Relaxed surfaces of BaThS4 (P21)

Miller indices refer to the conventional cell with roughly a = 8.3 Å, b = 4.2 Å, c = 8.3 Å, beta = 90.0°. A slab's termination, or an adsorbate's site, needn't be the most stable one. Unless it was free, the lattice is the bulk crystal's, which may come from another functional.

A (100) slab (4 Ba, 16 S and 4 Th atoms), relaxed in r2SCAN+rVV10:
24
Lattice="4.1364 0 0 0 8.4703 0 0 0 30.2066" pbc="T T F"
S 3.118 1.378 7.802
S 2.967 4.94 7.868
Ba 1.218 7.462 8.54
Th 0.844 3.191 8.709
S 1.431 1.3 10.848
S 2.677 3.024 10.887
S 0.612 5.279 10.996
S 3.506 6.986 10.972
Ba 3.318 0.901 13.194
Th 3.008 5.171 13.267
S 1.001 3.324 13.991
S 1.084 7.032 13.951
S 3.069 5.026 16.215
S 3.152 1.318 16.255
Th 0.94 3.179 16.94
Ba 1.25 7.449 17.012
S 1.438 1.364 19.235
S 2.68 3.071 19.211
S 0.609 5.327 19.32
S 3.5 7.05 19.359
Th 2.912 5.159 21.498
Ba 3.286 0.888 21.667
S 0.899 3.41 22.339
S 1.05 6.973 22.405

A (100) slab (4 Ba, 16 S and 4 Th atoms), relaxed in r2SCAN+rVV10:
24
Lattice="4.1364 0 0 0 8.4703 0 0 0 32.3166" pbc="T T F"
S 3.633 6.989 7.963
S 0.601 5.252 8.178
Ba 3.134 0.951 10.025
Th 2.961 5.376 10.21
S 1.003 3.306 10.743
S 1.05 7.271 10.947
S 3.134 1.349 13.077
S 3.061 5.068 13.117
Th 0.945 3.194 13.748
Ba 1.23 7.478 13.972
S 1.384 1.425 16.017
S 2.65 3.118 16.059
S 0.582 5.272 16.257
S 3.452 6.965 16.3
Ba 3.298 0.913 18.345
Th 3.013 5.197 18.568
S 0.993 3.322 19.2
S 1.066 7.041 19.239
S 3.118 1.119 21.369
S 3.071 5.084 21.573
Th 0.893 3.014 22.107
Ba 1.065 7.439 22.291
S 2.669 3.138 24.138
S 1.565 1.401 24.354

A (101) slab (4 Ba, 16 S and 4 Th atoms), relaxed in r2SCAN+rVV10:
24
Lattice="4.1364 0 0 0 11.9021 0 0 0 26.267" pbc="T T F"
S 0.192 9.837 7.775
Ba 1.214 1.038 8.056
S 3.202 3.273 8.806
S 1.082 6.434 8.768
S 3.317 11.011 9.189
Th 3.135 8.073 9.655
Th 1.006 4.196 10.591
S 1.407 1.322 11.087
S 1.122 9.044 11.378
S 3.133 5.93 11.569
S 2.663 2.545 12.265
Ba 3.323 11.262 12.461
Ba 1.255 7.118 13.806
S 0.594 3.933 14.002
S 1.064 0.548 14.698
S 3.19 9.336 14.889
S 3.475 5.156 15.18
Th 3.075 2.282 15.676
Th 1.066 10.307 16.612
S 1.249 7.369 17.078
S 3.15 0.044 17.499
S 1.134 3.205 17.461
Ba 3.282 5.44 18.211
S 2.26 8.543 18.492

A (001) slab (4 Ba, 16 S and 4 Th atoms), relaxed in r2SCAN+rVV10:
24
Lattice="4.1364 0 0 0 8.3209 0 0 0 30.8012" pbc="T T F"
Ba 3.367 6.111 8.093
S 1.469 0.111 8.213
S 3.029 3.149 8.276
S 2.645 0.095 9.986
Th 0.896 2.416 9.992
S 1.01 5.337 10.321
S 3.05 3.077 11.952
Th 2.996 5.984 12.219
S 0.561 8.262 12.235
S 3.466 8.249 13.955
S 1.063 5.328 14.066
Ba 1.233 2.272 14.356
Ba 3.301 6.13 16.445
S 3.131 3.075 16.735
S 1.398 0.153 16.846
S 2.629 0.141 18.567
Th 0.928 2.419 18.582
S 0.982 5.326 18.849
S 3.078 3.065 20.48
Th 2.964 5.987 20.809
S 0.576 8.307 20.815
S 0.961 5.253 22.525
S 3.538 8.291 22.588
Ba 1.299 2.291 22.708

A (100) slab (6 Ba, 24 S and 6 Th atoms), relaxed in r2SCAN+rVV10 with the first 12 atoms held:
36
Lattice="4.1364 0 0 0 8.4703 0 0 0 38.5274" pbc="T T F"
S 3.132 1.305 16.245
S 3.053 5.031 16.221
Th 0.924 3.173 16.919
Ba 1.218 7.431 17.023
S 1.384 1.362 19.166
S 2.681 3.079 19.201
S 0.613 5.232 19.326
S 3.453 6.949 19.361
Ba 3.287 0.879 21.505
Th 2.992 5.138 21.609
S 0.985 3.279 22.307
S 1.064 7.006 22.282
S 3.106 1.379 7.799
S 2.958 4.942 7.865
Ba 1.206 7.462 8.537
Th 0.833 3.192 8.707
S 1.42 1.301 10.844
S 2.666 3.024 10.884
S 0.601 5.281 10.996
S 3.495 6.988 10.972
Ba 3.306 0.899 13.191
Th 2.994 5.173 13.266
S 0.986 3.324 13.981
S 1.07 7.031 13.954
S 3.054 4.986 24.546
S 3.138 1.279 24.573
Th 0.926 3.137 25.262
Ba 1.238 7.412 25.337
S 2.669 3.03 27.531
S 1.427 1.322 27.556
S 0.598 5.286 27.644
S 3.488 7.009 27.684
Th 2.901 5.118 29.82
Ba 3.274 0.848 29.99
S 0.889 3.369 30.663
S 1.038 6.931 30.728
